Relaxed point defects in ZnAgInTe3 (I-42d)

Each is one defect in a periodic cell, named by the atoms that it adds and removes. Nearby atoms may have rearranged, and its site needn't be the most stable one. Unless it was free, the lattice is the bulk crystal's, which may come from another functional.

One Te vacancy (Ag16In16Te47Zn16, charge +2), relaxed in r2SCAN:
95
Lattice="0 12.7199 0 12.7199 6.36 0 3.18 -3.18 -19.0754" pbc="T T T"
Zn 12.658 6.323 -19.065
Te 7.904 4.72 -17.71
Te 14.306 4.738 -17.681
Te 11.127 1.613 -17.625
Te 11.109 7.895 -17.602
Te 4.746 7.955 -17.621
Te 8.058 11.034 -17.595
Te 14.238 11.207 -17.575
Ag 9.478 6.287 -16.024
Ag 3.184 6.394 -15.986
Ag 9.637 12.687 -16.04
In 12.73 3.182 -15.916
In 6.378 9.489 -15.923
In 12.663 9.52 -15.925
Ag 2.775 -0.351 -15.638
In 6.825 3.615 -15.436
Te 8.089 1.487 -14.285
Te 11.08 4.784 -14.31
Te 8.03 7.915 -14.294
Te 14.369 8.031 -14.265
Te 4.788 11.144 -14.315
Te 11.06 11.123 -14.274
Te 14.376 14.315 -14.288
Te 4.697 4.85 -14.224
In 12.714 6.384 -12.651
In 12.712 12.736 -12.652
Ag 9.551 3.189 -12.616
In 6.356 6.456 -12.556
Ag 9.532 9.522 -12.595
Ag 3.199 9.582 -12.642
In 6.347 12.729 -12.585
Ag 3.207 3.206 -12.544
Te 4.756 1.604 -10.951
Te 7.965 4.772 -10.991
Te 14.325 4.781 -11.006
Te 11.117 7.957 -10.973
Te 7.973 11.122 -10.973
Te 14.312 11.149 -10.978
Te 11.119 14.325 -10.979
Te 4.722 8.014 -10.939
Zn 3.158 -0.002 -9.516
Zn 6.383 3.186 -9.512
Zn 3.164 6.368 -9.512
Zn 9.542 6.362 -9.521
Zn 12.725 9.542 -9.527
Zn 6.369 9.558 -9.498
Zn 9.545 12.728 -9.527
Zn 12.728 15.914 -9.544
Te 1.585 1.589 -8.082
Te 4.774 4.784 -8.096
Te 11.14 4.783 -8.09
Te 7.951 7.942 -8.077
Te 1.582 7.96 -8.084
Te 4.763 11.15 -8.074
Te 11.125 11.137 -8.091
Te 7.956 14.3 -8.079
Ag 6.349 6.366 -6.479
Ag 12.712 6.373 -6.475
Ag 6.364 12.722 -6.473
Ag 12.698 12.738 -6.5
In 3.199 3.175 -6.422
In 9.552 3.185 -6.415
In 3.18 9.542 -6.402
In 9.54 9.549 -6.402
Te 4.768 1.515 -4.778
Te 1.598 4.857 -4.83
Te 7.97 4.858 -4.8
Te 4.753 7.871 -4.775
Te 11.125 7.887 -4.773
Te 1.608 11.224 -4.79
Te 7.951 11.203 -4.772
Te 11.126 14.237 -4.78
In 6.407 3.17 -3.223
In 6.352 9.537 -3.191
In 12.745 9.571 -3.24
In 12.719 15.932 -3.226
Ag 3.163 6.332 -3.108
Ag 9.538 6.368 -3.084
Ag 3.188 12.724 -3.068
Ag 9.553 12.712 -3.079
Te 1.527 1.57 -1.484
Te 4.77 4.744 -1.493
Te 1.562 7.928 -1.491
Te 7.919 7.93 -1.479
Te 4.765 11.109 -1.466
Te 11.108 11.06 -1.473
Te 7.949 14.299 -1.469
Te 11.129 17.484 -1.491
Zn 3.586 2.691 -0.409
Zn 12.238 13.108 -0.402
Zn 6.393 6.309 -0.031
Zn 3.11 9.579 -0.026
Zn 6.416 12.642 -0.035
Zn 9.498 15.94 -0.036
Zn 12.703 19.025 -0.02

One Te vacancy (Ag16In16Te47Zn16, charge -2), loosely relaxed in r2SCAN:
95
Lattice="0 12.7199 0 12.7199 6.36 0 3.18 -3.18 -19.0754" pbc="T T T"
Zn 6.353 6.34 -19.07
Zn 12.735 12.699 -19.051
Zn 6.485 -0.076 -19.028
Zn 3.217 3.158 -19.044
Zn 9.57 3.166 -19.048
Zn 12.747 6.353 -19.033
Zn 9.511 9.571 -18.997
Te 4.868 7.94 -17.667
Te 4.846 1.573 -17.608
Te 11.134 1.56 -17.592
Te 7.983 4.75 -17.614
Te 14.362 4.68 -17.643
Te 11.142 7.931 -17.59
Te 14.345 11.107 -17.605
Te 7.893 11.023 -17.544
Ag 3.018 0.14 -16.162
Ag 3.314 6.352 -16.095
Ag 9.412 12.746 -16.009
In 12.713 3.182 -15.914
Ag 9.437 6.456 -15.935
In 12.739 9.531 -15.901
In 6.471 3.126 -15.849
In 5.629 10.067 -15.615
Te 7.836 8.129 -14.414
Te 14.454 14.314 -14.364
Te 4.753 4.768 -14.309
Te 11.027 4.76 -14.307
Te 11.064 11.138 -14.316
Te 7.825 1.391 -14.193
Te 14.433 7.95 -14.246
In 5.597 12.193 -12.985
In 6.469 6.406 -12.761
Ag 9.428 3.073 -12.684
In 12.707 6.342 -12.697
In 12.747 12.73 -12.717
Ag 9.438 9.522 -12.628
Ag 3.321 3.169 -12.535
Ag 3.032 9.42 -12.444
Te 7.893 11.23 -11.083
Te 7.98 4.784 -10.997
Te 14.365 4.87 -10.955
Te 4.853 7.97 -11.003
Te 11.137 7.979 -11.022
Te 14.355 11.148 -11.018
Te 11.155 14.33 -11.019
Te 4.877 1.612 -10.928
Zn 3.225 6.384 -9.576
Zn 9.575 6.369 -9.571
Zn 6.483 9.63 -9.582
Zn 12.75 9.554 -9.567
Zn 9.505 12.685 -9.639
Zn 12.758 15.918 -9.567
Zn 3.287 0.145 -9.507
Zn 6.343 3.23 -9.516
Te 1.58 1.604 -8.055
Te 11.153 4.777 -8.088
Te 7.989 7.942 -8.093
Te 1.622 7.956 -8.104
Te 4.793 11.144 -8.091
Te 11.14 11.148 -8.119
Te 7.985 14.318 -8.11
Te 4.766 4.835 -8.042
Ag 6.389 6.397 -6.46
Ag 6.383 12.742 -6.491
Ag 12.73 12.723 -6.502
In 3.187 3.199 -6.391
Ag 12.728 6.346 -6.448
In 9.578 9.545 -6.417
In 3.214 9.556 -6.41
In 9.559 15.881 -6.409
Te 4.786 1.532 -4.771
Te 1.579 4.835 -4.77
Te 7.966 4.821 -4.78
Te 4.79 7.901 -4.76
Te 11.147 7.894 -4.76
Te 1.61 11.178 -4.754
Te 7.978 11.191 -4.786
Te 11.153 14.233 -4.776
In 6.392 3.168 -3.13
Ag 3.207 6.331 -3.094
Ag 9.545 6.362 -3.079
In 12.749 9.522 -3.116
In 6.386 9.557 -3.133
Ag 9.563 12.707 -3.071
In 12.74 15.87 -3.131
Ag 3.203 12.718 -3.05
Te 4.806 4.776 -1.459
Te 1.604 7.894 -1.472
Te 11.119 17.465 -1.481
Te 1.607 1.582 -1.432
Te 7.975 7.946 -1.44
Te 4.808 11.126 -1.441
Te 11.154 11.126 -1.435
Te 7.968 14.28 -1.439
Zn 0.092 12.573 -0.014

One Te vacancy (Ag16In16Te47Zn16, charge +1, atomic moments summing to 0.6 μB), relaxed in r2SCAN:
95
Lattice="0 12.7199 0 12.7199 6.36 0 3.18 -3.18 -19.0754" pbc="T T T"
Zn 12.64 6.318 -19.051
Te 7.758 4.593 -17.793
Te 14.306 4.734 -17.679
Te 11.118 1.64 -17.645
Te 11.059 7.84 -17.568
Te 4.764 7.942 -17.647
Te 8.063 11.021 -17.599
Te 14.225 11.195 -17.565
Ag 9.321 6.157 -16.061
Ag 9.667 12.674 -16.066
Ag 3.221 6.368 -15.998
In 12.73 3.169 -15.911
In 6.362 9.491 -15.931
In 12.665 9.473 -15.923
Ag 2.778 -0.378 -15.619
In 7.397 4.089 -14.946
Te 8.042 1.383 -14.332
Te 11.088 4.783 -14.308
Te 7.998 7.916 -14.292
Te 14.392 8.02 -14.252
Te 4.775 11.105 -14.289
Te 11.071 11.1 -14.29
Te 14.379 14.286 -14.309
Te 4.714 4.838 -14.25
Ag 9.455 3.151 -12.671
In 12.715 6.387 -12.654
In 12.701 12.73 -12.666
Ag 3.254 3.232 -12.555
In 6.231 6.484 -12.567
Ag 3.164 9.549 -12.637
Ag 9.52 9.525 -12.611
In 6.387 12.71 -12.608
Te 4.764 1.576 -10.971
Te 7.925 4.807 -11.014
Te 14.316 4.778 -11
Te 11.108 7.957 -10.981
Te 14.309 11.149 -10.987
Te 11.105 14.338 -11.004
Te 4.698 8.053 -10.878
Te 7.959 11.087 -10.947
Zn 6.366 3.19 -9.554
Zn 9.545 12.721 -9.561
Zn 12.715 15.904 -9.552
Zn 3.166 -0.003 -9.534
Zn 3.147 6.365 -9.506
Zn 9.526 6.356 -9.545
Zn 12.716 9.553 -9.547
Zn 6.374 9.558 -9.442
Te 1.584 1.594 -8.104
Te 4.768 4.781 -8.101
Te 11.124 4.783 -8.102
Te 7.956 7.921 -8.054
Te 1.57 7.962 -8.074
Te 11.124 11.142 -8.098
Te 7.952 14.307 -8.115
Te 4.754 11.163 -8.05
Ag 6.333 6.353 -6.462
Ag 12.712 6.373 -6.501
Ag 6.38 12.74 -6.48
Ag 12.688 12.739 -6.489
In 3.192 3.177 -6.431
In 9.536 3.182 -6.433
In 3.172 9.544 -6.393
In 9.547 9.55 -6.408
Te 4.768 1.522 -4.792
Te 7.964 4.841 -4.797
Te 1.598 4.859 -4.826
Te 4.746 7.873 -4.764
Te 11.145 7.896 -4.785
Te 1.591 11.23 -4.793
Te 7.959 11.208 -4.785
Te 11.105 14.242 -4.787
In 6.403 3.156 -3.208
In 6.362 9.542 -3.192
In 12.745 9.579 -3.221
In 12.706 15.926 -3.228
Ag 3.16 6.32 -3.084
Ag 9.566 6.353 -3.114
Ag 9.558 12.7 -3.07
Ag 3.172 12.754 -3.086
Te 1.533 1.584 -1.472
Te 4.797 4.743 -1.496
Te 7.954 7.932 -1.518
Te 1.559 7.955 -1.507
Te 4.779 11.146 -1.506
Te 7.961 14.292 -1.458
Te 11.132 17.484 -1.485
Te 11.113 11.066 -1.445
Zn 3.611 2.698 -0.41
Zn 12.243 13.141 -0.409
Zn 6.387 6.397 -0.027
Zn 3.191 9.585 -0.036
Zn 6.427 12.627 -0.029
Zn 9.494 15.948 -0.019
Zn 12.712 19.024 -0.008

One Te vacancy (Ag16In16Te47Zn16, charge -1, atomic moments summing to 0.6 μB), relaxed in r2SCAN:
95
Lattice="0 12.7199 0 12.7199 6.36 0 3.18 -3.18 -19.0754" pbc="T T T"
Zn 3.212 3.164 -19.056
Zn 9.541 3.181 -19.058
Zn 6.444 -0.049 -19.038
Zn 6.333 6.424 -19.005
Zn 3.265 9.466 -19.046
Zn 9.512 9.565 -19.033
Te 14.311 4.71 -17.651
Te 4.828 1.586 -17.609
Te 11.132 1.584 -17.621
Te 7.953 4.773 -17.618
Te 11.143 7.957 -17.617
Te 7.925 11.079 -17.551
Te 14.344 11.128 -17.618
Te 4.872 8.074 -17.525
Ag 2.859 0.288 -16.266
Ag 3.295 6.365 -16.095
Ag 9.502 6.406 -16.004
Ag 9.495 12.748 -16.011
In 6.428 3.159 -15.87
In 12.692 3.185 -15.918
In 12.729 9.553 -15.916
In 6.04 9.999 -15.494
Te 7.96 8.033 -14.359
Te 14.408 14.278 -14.378
Te 4.726 4.776 -14.307
Te 11.02 4.765 -14.311
Te 11.057 11.137 -14.31
Te 7.943 1.494 -14.245
Te 14.392 7.983 -14.235
In 6.017 12.237 -13.113
In 12.686 6.347 -12.694
In 6.436 6.377 -12.734
In 12.741 12.706 -12.697
Ag 9.5 3.125 -12.621
Ag 9.514 9.52 -12.606
Ag 3.294 3.174 -12.532
Ag 2.879 9.261 -12.343
Te 4.868 1.467 -11.089
Te 7.925 11.177 -11.069
Te 7.963 4.765 -10.997
Te 14.312 4.832 -10.96
Te 4.84 7.951 -10.993
Te 11.137 7.957 -10.986
Te 14.346 11.128 -10.996
Te 11.149 14.303 -11.001
Zn 3.259 0.082 -9.564
Zn 6.334 3.119 -9.619
Zn 3.212 6.37 -9.554
Zn 9.543 6.359 -9.553
Zn 6.452 9.594 -9.567
Zn 9.513 12.697 -9.595
Zn 12.745 9.538 -9.527
Zn 12.73 15.895 -9.534
Te 1.617 1.581 -8.077
Te 4.781 4.754 -8.114
Te 11.131 4.772 -8.085
Te 1.615 7.939 -8.088
Te 7.965 7.935 -8.08
Te 4.779 11.132 -8.102
Te 11.127 11.138 -8.104
Te 7.962 14.298 -8.112
Ag 6.36 6.339 -6.485
Ag 12.731 6.357 -6.473
Ag 6.369 12.72 -6.485
Ag 12.718 12.716 -6.486
In 3.196 3.195 -6.391
In 9.536 3.167 -6.407
In 9.557 9.54 -6.4
In 3.205 9.552 -6.398
Te 4.789 1.529 -4.769
Te 1.593 4.844 -4.766
Te 7.962 4.831 -4.771
Te 4.787 7.881 -4.773
Te 11.148 7.886 -4.768
Te 1.601 11.193 -4.763
Te 7.959 11.194 -4.772
Te 11.138 14.242 -4.773
In 6.375 3.185 -3.13
Ag 3.177 6.381 -3.063
Ag 9.555 6.357 -3.072
In 12.744 9.531 -3.132
In 6.358 9.553 -3.135
Ag 3.192 12.729 -3.063
Ag 9.544 12.723 -3.065
In 12.732 15.89 -3.137
Te 4.778 4.785 -1.455
Te 7.951 7.94 -1.457
Te 11.156 17.5 -1.452
Te 1.605 1.591 -1.434
Te 1.602 7.961 -1.423
Te 4.78 11.142 -1.437
Te 11.149 11.137 -1.449
Te 7.955 14.302 -1.436
Zn 9.544 9.537 -0.003
Zn 9.562 15.905 0.001

One In vacancy (Ag16In15Te48Zn16, charge -3), relaxed in r2SCAN:
95
Lattice="0 12.7199 0 12.7199 6.36 0 3.18 -3.18 -19.0754" pbc="T T T"
Te 4.766 1.599 -17.633
Te 11.123 1.591 -17.623
Te 7.955 4.773 -17.646
Te 14.322 4.768 -17.614
Te 4.767 7.954 -17.644
Te 11.133 7.954 -17.638
Te 7.953 11.117 -17.635
Te 14.314 11.125 -17.634
Ag 3.199 0.002 -15.998
Ag 3.175 6.37 -16.015
Ag 9.542 6.357 -16.021
Ag 9.532 12.711 -16.013
In 6.365 3.19 -15.941
In 12.72 3.174 -15.92
In 6.354 9.537 -15.93
In 12.724 9.534 -15.934
Te 8.011 1.588 -14.31
Te 4.72 4.785 -14.309
Te 11.075 4.782 -14.3
Te 8.01 7.939 -14.306
Te 14.367 7.941 -14.301
Te 4.715 11.129 -14.284
Te 11.072 11.13 -14.306
Te 14.372 14.305 -14.287
Ag 3.188 3.184 -12.613
Ag 9.541 3.182 -12.6
In 12.751 6.331 -12.621
In 6.338 6.388 -12.623
Ag 3.181 9.538 -12.557
Ag 9.543 9.533 -12.599
In 6.369 12.729 -12.636
In 12.715 12.711 -12.636
Te 4.766 1.603 -10.979
Te 7.964 4.778 -10.974
Te 11.126 7.942 -10.975
Te 7.969 11.131 -10.978
Te 14.323 11.122 -10.982
Te 11.124 14.316 -10.977
Te 14.326 4.774 -10.938
Te 4.762 7.949 -10.94
Zn 6.35 3.196 -9.494
Zn 9.541 6.363 -9.472
Zn 12.738 9.531 -9.5
Zn 9.542 12.725 -9.515
Zn 3.333 -0.087 -9.436
Zn 3.032 6.45 -9.438
Zn 6.264 9.688 -9.431
Zn 12.823 15.758 -9.423
Te 1.61 1.555 -8.083
Te 4.755 4.81 -8.078
Te 11.161 4.768 -8.077
Te 7.922 7.96 -8.078
Te 11.137 11.144 -8.058
Te 7.947 14.302 -8.058
Te 1.773 8.114 -7.931
Te 4.598 10.972 -7.935
Ag 6.285 12.62 -6.577
Ag 12.797 12.828 -6.581
In 3.181 3.182 -6.394
Ag 12.841 6.249 -6.361
Ag 6.245 6.477 -6.359
In 9.512 9.549 -6.381
In 9.576 15.9 -6.379
Te 4.593 8.106 -4.931
Te 1.772 10.975 -4.935
Te 4.766 1.485 -4.777
Te 1.596 4.878 -4.779
Te 7.931 4.853 -4.808
Te 11.152 7.868 -4.809
Te 7.92 11.188 -4.759
Te 11.163 14.252 -4.759
In 6.275 9.401 -3.262
In 12.812 16.038 -3.269
In 6.344 3.183 -3.198
Ag 3.314 6.458 -3.177
In 12.739 9.543 -3.201
Ag 3.044 12.628 -3.178
Ag 9.543 6.359 -3.104
Ag 9.543 12.721 -3.112
Te 1.589 1.576 -1.478
Te 4.764 4.784 -1.475
Te 1.581 7.956 -1.509
Te 7.953 7.951 -1.466
Te 4.782 11.129 -1.513
Te 11.147 11.134 -1.473
Te 7.936 14.305 -1.471
Te 11.132 17.483 -1.471
Zn 3.181 9.543 -0.081
Zn 3.176 3.175 -0.032
Zn 0.027 6.39 -0.046
Zn 6.369 6.364 -0.034
Zn 12.705 6.362 -0.035
Zn 9.551 9.532 -0.029
Zn 6.337 12.691 -0.046
Zn 9.539 15.901 -0.029

One In vacancy (Ag16In15Te48Zn16, charge -2, atomic moments summing to 0.6 μB), relaxed in r2SCAN:
95
Lattice="0 12.7199 0 12.7199 6.36 0 3.18 -3.18 -19.0754" pbc="T T T"
Te 4.765 1.593 -17.636
Te 11.128 1.593 -17.635
Te 7.959 4.768 -17.642
Te 14.316 4.769 -17.625
Te 4.762 7.959 -17.641
Te 11.127 7.957 -17.641
Te 7.95 11.128 -17.635
Te 14.317 11.125 -17.633
Ag 3.192 -0.001 -16.001
Ag 3.177 6.369 -16.01
Ag 9.542 6.358 -16.018
Ag 9.539 12.717 -16.015
In 6.364 3.185 -15.939
In 12.72 3.174 -15.921
In 6.352 9.543 -15.928
In 12.722 9.535 -15.932
Te 8.016 1.589 -14.31
Te 4.717 4.779 -14.308
Te 11.071 4.779 -14.303
Te 8.011 7.942 -14.31
Te 14.368 7.94 -14.301
Te 4.71 11.132 -14.287
Te 11.067 11.13 -14.307
Te 14.373 14.306 -14.289
Ag 3.186 3.181 -12.61
Ag 9.544 3.18 -12.6
In 12.747 6.33 -12.631
In 6.34 6.387 -12.636
Ag 3.182 9.538 -12.562
Ag 9.542 9.532 -12.599
In 6.368 12.731 -12.646
In 12.716 12.708 -12.645
Te 4.763 1.597 -10.973
Te 7.964 4.776 -10.976
Te 11.126 7.944 -10.974
Te 7.965 11.131 -10.98
Te 14.326 11.124 -10.976
Te 11.126 14.313 -10.978
Te 14.325 4.771 -10.942
Te 4.765 7.948 -10.944
Zn 6.35 3.198 -9.504
Zn 9.545 6.359 -9.485
Zn 12.738 9.531 -9.505
Zn 9.54 12.726 -9.525
Zn 3.326 -0.1 -9.443
Zn 3.042 6.455 -9.446
Zn 6.267 9.684 -9.443
Zn 12.823 15.758 -9.438
Te 1.621 1.55 -8.083
Te 4.746 4.81 -8.076
Te 11.163 4.76 -8.07
Te 7.927 7.964 -8.08
Te 11.149 11.155 -8.06
Te 7.935 14.296 -8.06
Te 1.769 8.115 -7.935
Te 4.606 10.965 -7.931
Ag 6.29 12.618 -6.559
Ag 12.791 12.838 -6.559
In 3.182 3.182 -6.396
In 9.547 3.191 -6.392
Ag 12.853 6.247 -6.376
Ag 6.237 6.483 -6.383
In 9.54 9.536 -6.394
Te 4.564 8.127 -4.913
Te 1.805 10.941 -4.921
Te 4.759 1.482 -4.779
Te 1.602 4.882 -4.783
Te 7.909 4.875 -4.799
Te 11.178 7.852 -4.798
Te 7.942 11.176 -4.768
Te 11.138 14.264 -4.763
In 6.337 3.177 -3.193
Ag 3.295 6.466 -3.159
In 6.283 9.441 -3.239
In 12.747 9.552 -3.195
Ag 3.052 12.617 -3.164
In 12.805 15.999 -3.244
Ag 9.546 6.363 -3.099
Ag 9.54 12.717 -3.103
Te 1.594 1.573 -1.487
Te 4.762 4.793 -1.486
Te 1.581 7.948 -1.49
Te 7.948 7.952 -1.478
Te 4.777 11.136 -1.496
Te 11.146 11.13 -1.477
Te 7.938 14.309 -1.476
Te 11.14 17.485 -1.484
Zn 3.18 9.541 -0.052
Zn 3.177 3.179 -0.034
Zn 0.017 6.378 -0.035
Zn 6.367 6.364 -0.034
Zn 12.707 6.364 -0.034
Zn 9.543 9.537 -0.028
Zn 6.34 12.71 -0.035
Zn 9.547 15.898 -0.03

One interstitial Te atom (Ag16In16Te49Zn16, charge -2), loosely relaxed in r2SCAN:
97
Lattice="0 12.7199 0 12.7199 6.36 0 3.18 -3.18 -19.0754" pbc="T T T"
Zn 6.397 0.017 -19.048
Zn 9.634 3.166 -19.034
Zn 9.6 9.536 -19.03
Te 14.366 10.928 -18.019
Te 14.329 4.955 -17.808
Te 4.876 7.986 -17.767
Te 4.804 1.624 -17.653
Te 8.008 4.808 -17.669
Te 11.245 1.618 -17.598
Te 7.976 11.13 -17.619
Te 11.214 8.094 -17.54
Ag 3.404 6.065 -16.477
Ag 9.644 6.386 -16.061
Ag 3.18 0.05 -16.03
In 6.371 3.269 -15.955
In 12.866 3.364 -15.99
Ag 9.605 12.747 -16.031
In 6.349 9.547 -15.907
In 12.607 9.924 -15.649
Te 13.657 12.49 -14.916
Te 15.122 15.13 -14.753
Te 8.074 1.709 -14.404
Te 4.584 4.712 -14.344
Te 11.062 4.738 -14.308
Te 7.909 7.785 -14.332
Te 14.292 7.922 -14.325
Te 4.734 11.198 -14.285
Te 10.277 10.939 -14.003
In 6.51 12.725 -12.761
In 6.245 6.256 -12.71
In 12.725 6.324 -12.706
Ag 3.08 3.097 -12.591
Ag 9.532 3.174 -12.577
In 12.271 12.353 -12.58
Ag 9.136 9.156 -12.271
Ag 3.261 9.691 -12.33
Te 4.782 1.548 -11.032
Te 7.906 4.745 -10.986
Te 14.244 4.795 -10.877
Te 11.121 7.85 -10.925
Te 4.738 7.87 -10.94
Te 14.202 11.028 -10.93
Te 11.071 14.282 -10.935
Te 7.831 11.099 -10.824
Zn 6.319 3.126 -9.561
Zn 3.085 6.289 -9.558
Zn 3.2 0.019 -9.538
Zn 9.505 6.294 -9.522
Zn 12.699 9.451 -9.454
Zn 9.491 12.681 -9.488
Zn 12.699 15.837 -9.489
Zn 6.285 9.473 -9.437
Te 4.728 4.74 -8.113
Te 11.078 4.709 -8.064
Te 1.576 7.898 -8.05
Te 7.946 7.889 -8.054
Te 11.107 11.099 -8.053
Te 1.593 1.519 -8.023
Te 4.704 11.105 -8.043
Te 7.901 14.284 -8.048
Ag 6.34 6.277 -6.493
Ag 12.683 6.274 -6.478
Ag 6.321 12.675 -6.455
In 3.169 3.166 -6.394
In 9.494 3.156 -6.36
In 3.139 9.518 -6.357
In 9.525 9.511 -6.382
Ag 12.693 12.682 -6.445
Te 4.771 1.532 -4.772
Te 1.603 4.82 -4.773
Te 11.131 7.841 -4.804
Te 4.811 7.877 -4.81
Te 1.576 11.192 -4.754
Te 7.956 11.186 -4.778
Te 11.133 14.253 -4.767
Te 7.933 4.834 -4.741
In 6.384 9.521 -3.158
In 12.728 9.488 -3.193
In 6.357 3.162 -3.117
Ag 3.281 6.291 -3.132
Ag 9.515 6.399 -3.07
Ag 3.191 12.716 -3.087
Ag 9.501 12.766 -3.092
In 12.723 15.898 -3.124
Te 1.741 7.972 -1.587
Te 11.184 11.162 -1.608
Te 1.642 1.619 -1.484
Te 4.86 11.188 -1.512
Te 11.177 17.574 -1.501
Te 4.827 4.788 -1.423
Te 7.975 8 -1.437
Te 7.96 14.336 -1.442
Zn 0.177 6.318 -0.233
Zn 3.295 9.576 -0.097
Zn 0.028 0.075 -0.026
Zn 9.527 9.736 -0.049
Zn 9.654 15.933 -0.04

One interstitial Te atom (Ag16In16Te49Zn16, charge -1, atomic moments summing to 0.6 μB), loosely relaxed in r2SCAN:
97
Lattice="0 12.7199 0 12.7199 6.36 0 3.18 -3.18 -19.0754" pbc="T T T"
Zn 9.601 3.167 -19.046
Zn 9.585 9.523 -19.045
Te 14.395 11.044 -17.916
Te 14.339 4.949 -17.836
Te 4.906 8.005 -17.792
Te 4.796 1.609 -17.672
Te 11.191 1.617 -17.579
Te 7.997 4.79 -17.649
Te 11.208 8.049 -17.585
Te 7.991 11.144 -17.64
Ag 3.429 6.189 -16.372
Ag 3.182 0.032 -16.054
In 12.838 3.387 -16.054
Ag 9.641 6.376 -16.053
In 6.362 3.222 -15.958
Ag 9.599 12.682 -15.965
In 6.381 9.554 -15.942
In 12.724 9.815 -15.779
Te 13.51 12.67 -14.804
Te 15.078 15.03 -14.784
Te 8.045 1.639 -14.362
Te 4.599 4.702 -14.336
Te 11.074 4.729 -14.312
Te 7.917 7.798 -14.343
Te 14.334 7.907 -14.316
Te 4.763 11.213 -14.319
Te 10.524 10.833 -14.067
In 6.418 0.06 -12.691
In 6.266 6.256 -12.709
In 12.717 6.333 -12.7
Ag 3.08 3.129 -12.591
Ag 9.522 3.168 -12.606
Ag 3.318 9.696 -12.395
In 12.282 12.326 -12.401
Ag 9.176 9.19 -12.324
Te 4.743 1.582 -10.98
Te 7.917 4.738 -10.984
Te 4.744 7.874 -10.957
Te 14.267 4.774 -10.919
Te 11.117 7.853 -10.922
Te 14.248 11.014 -10.859
Te 7.868 11.134 -10.897
Te 11.035 14.305 -10.899
Zn 3.165 0.003 -9.513
Zn 6.33 3.149 -9.521
Zn 3.121 6.316 -9.508
Zn 9.506 6.292 -9.513
Zn 6.309 9.498 -9.497
Zn 9.463 12.708 -9.458
Zn 12.71 15.862 -9.492
Zn 12.685 9.441 -9.434
Te 4.743 4.75 -8.081
Te 11.087 4.72 -8.066
Te 1.573 7.911 -8.05
Te 7.946 7.915 -8.082
Te 4.722 11.103 -8.07
Te 11.088 11.102 -8.063
Te 1.58 1.515 -8.006
Te 7.888 14.293 -8.023
Ag 6.36 6.313 -6.497
Ag 12.678 6.268 -6.457
Ag 6.311 12.66 -6.454
Ag 12.686 12.676 -6.464
In 3.174 3.157 -6.383
In 3.159 9.52 -6.367
In 9.523 9.505 -6.381
In 9.508 15.879 -6.36
Te 4.777 1.522 -4.767
Te 1.595 4.824 -4.789
Te 7.939 4.837 -4.756
Te 11.129 7.846 -4.797
Te 4.801 7.867 -4.806
Te 1.585 11.181 -4.759
Te 7.954 11.182 -4.783
Te 11.139 14.249 -4.779
In 6.38 9.516 -3.172
In 12.732 9.501 -3.195
In 6.362 3.169 -3.134
Ag 3.241 6.309 -3.128
Ag 9.523 6.383 -3.076
Ag 3.192 12.702 -3.09
Ag 9.495 12.779 -3.11
In 12.72 15.893 -3.132
Te 1.695 7.956 -1.555
Te 11.168 11.18 -1.61
Te 1.635 1.611 -1.498
Te 4.812 4.794 -1.451
Te 7.961 7.972 -1.455
Te 4.848 11.164 -1.515
Te 11.154 17.546 -1.494
Te 7.953 14.329 -1.447
Zn 0.109 6.324 -0.18
Zn 3.29 9.548 -0.101
Zn 9.518 9.71 -0.104
Zn 0.03 0.046 -0.048
Zn 3.217 3.193 -0.012
Zn 9.585 15.944 -0.03
